Relaxed structures: GaAs0.8125Sb0.1875/In0.1875Al0.1875Ga0.625As on In0.1875Al0.1875Ga0.625As(001)

Each layer is strained to the substrate's lattice, and an alloy is one quasirandom cell.

Bulk GaAs0.8125Sb0.1875, strained in its (001) plane (GaAs0.8125Sb0.1875), relaxed in r2SCAN+rVV10:
{"group": "Pmm2", "cell": {"a": 8.111, "b": 8.111, "c": 11.478}, "sites": [["As", "1a", 0, 0, 0.4376], ["As", "1a", 0, 0, 0.9373], ["As", "1b", 0, 0.5, 0.4376], ["As", "1b", 0, 0.5, 0.9367], ["As", "1c", 0.5, 0, 0.4378], ["As", "4i", 0.2438, 0.2481, 0.1897], ["As", "4i", 0.2442, 0.248, 0.6851], ["Ga", "2e", 0.237, 0, 0.8079], ["Ga", "2e", 0.2474, 0, 0.3149], ["Ga", "2f", 0.2371, 0.5, 0.3082], ["Ga", "2f", 0.2391, 0.5, 0.806], ["Ga", "2g", 0, 0.2483, 0.06], ["Ga", "2g", 0, 0.2494, 0.5585], ["Ga", "2h", 0.5, 0.2394, 0.5686], ["Ga", "2h", 0.5, 0.25, 0.0764], ["Sb", "1c", 0.5, 0, 0.9377], ["Sb", "1d", 0.5, 0.5, 0.4373], ["Sb", "1d", 0.5, 0.5, 0.9376]]}

Bulk In0.1875Al0.1875Ga0.625As, strained in its (001) plane (3 Al, 16 As, 10 Ga and 3 In atoms), relaxed in r2SCAN+rVV10:
32
Lattice="8.1105 0 0 0 8.1105 0 0 0 11.4659" pbc="T T T"
Ga 4.071 4.068 0.691
Ga 8.085 4.07 0.681
Ga 4.081 8.096 0.701
In 8.091 8.099 0.694
As 2.032 4.149 2.038
As 6.065 4.057 2.128
As 2.125 8.014 2.15
As 5.995 0.004 2.237
In 2.06 2.062 3.579
Ga 6.044 2.063 3.591
Al 2.061 6.046 3.575
Ga 6.05 6.052 3.587
As 0.004 5.989 4.929
As 8.016 2.119 5.016
As 4.054 6.067 5.041
As 4.144 2.034 5.126
Ga 4.071 4.069 6.475
Ga 8.089 4.073 6.465
Ga 4.079 8.091 6.486
In 8.101 8.089 6.472
As 2.038 4.056 7.86
As 6.069 4.071 7.886
As 2.125 0 7.97
As 6 8.102 7.992
Al 2.058 2.06 9.311
Ga 6.049 2.063 9.323
Al 2.061 6.051 9.308
Ga 6.051 6.053 9.321
As 8.103 5.994 10.641
As 0 2.119 10.663
As 4.067 6.07 10.748
As 4.053 2.039 10.77

A superlattice of the two layers (4 Al, 44 As, 39 Ga, 5 In and 4 Sb atoms), relaxed in r2SCAN:
96
Lattice="8.1105 0 0 0 8.1105 0 0 0 34.418" pbc="T T T"
Ga 8.085 0.006 0.734
Ga 8.085 4.049 0.734
Ga 4.075 4.075 0.801
Ga 4.074 8.089 0.761
As 2.013 0.017 2.124
As 2.005 4.038 2.137
As 6.102 4.057 2.184
As 6.093 8.107 2.171
Ga 1.946 6.085 3.493
Ga 6.165 6.085 3.545
Ga 2.03 2.025 3.572
Ga 6.079 2.025 3.588
As 0.004 2.025 4.967
As 4.051 2.027 5.018
As 0.013 6.084 4.977
Sb 4.043 6.083 5.022
Ga 0.005 0.005 6.366
Ga 0.005 4.049 6.367
Ga 4.052 0.088 6.516
Ga 4.052 3.967 6.517
As 1.972 0.016 7.839
As 6.14 0.014 7.833
As 1.974 4.038 7.843
As 6.138 4.04 7.837
Ga 1.917 2.024 9.245
Ga 6.196 2.024 9.243
Ga 1.935 6.085 9.23
Ga 6.18 6.085 9.229
As 0.003 2.025 10.735
Sb 4.055 2.016 10.726
As 0.003 6.083 10.739
Sb 4.057 6.092 10.736
Ga 0.005 4.035 12.148
Ga 0.005 0.018 12.152
Ga 4.054 0.003 12.345
Ga 4.054 4.049 12.304
As 6.142 0.023 13.64
As 1.996 4.034 13.625
As 6.12 4.026 13.608
As 1.972 0.014 13.657
Ga 1.934 6.064 15.002
Ga 6.185 6.065 14.957
Ga 2.016 2.039 15.086
Ga 6.099 2.04 15.08
As 8.09 5.993 16.444
As 4.062 2.015 16.509
As 8.108 2.112 16.481
Sb 4.083 6.096 16.465
Ga 8.086 4.064 17.948
Ga 4.084 0.069 18.018
Ga 4.075 3.985 17.962
In 8.09 8.095 17.969
As 2.035 4.134 19.308
As 6.068 4.039 19.406
As 2.116 8.03 19.439
As 6.006 0.022 19.534
Al 2.068 6.042 20.841
In 2.042 2.068 20.879
Ga 6.06 2.068 20.896
Ga 6.04 6.048 20.859
As 0.005 5.986 22.196
As 8.016 2.121 22.33
As 4.05 6.068 22.319
As 4.141 2.037 22.408
Ga 4.069 4.072 23.756
Ga 8.092 4.085 23.754
Ga 4.077 8.092 23.768
In 8.103 8.076 23.76
As 2.04 4.061 25.146
As 6.066 4.076 25.169
As 2.127 8.109 25.258
As 5.996 8.1 25.277
Al 2.059 2.064 26.595
Ga 6.046 2.068 26.606
Al 2.061 6.051 26.596
Ga 6.045 6.052 26.61
As -0.001 2.122 27.942
As 8.101 5.995 27.921
As 4.063 6.062 28.039
As 4.051 2.05 28.062
Ga 8.085 4.072 29.425
Ga 4.077 8.095 29.439
In 8.089 8.102 29.438
Ga 4.07 4.073 29.471
As 2.013 4.154 30.808
As 6.085 4.061 30.895
As 2.126 8.012 30.886
As 5.988 0.002 30.97
In 2.052 2.049 32.324
Ga 6.053 2.048 32.334
Al 2.039 6.064 32.334
Ga 6.065 6.069 32.344
As 8.108 6.085 33.737
As 8.016 2.026 33.776
As 4.051 6.059 33.766
As 4.145 2.048 33.853
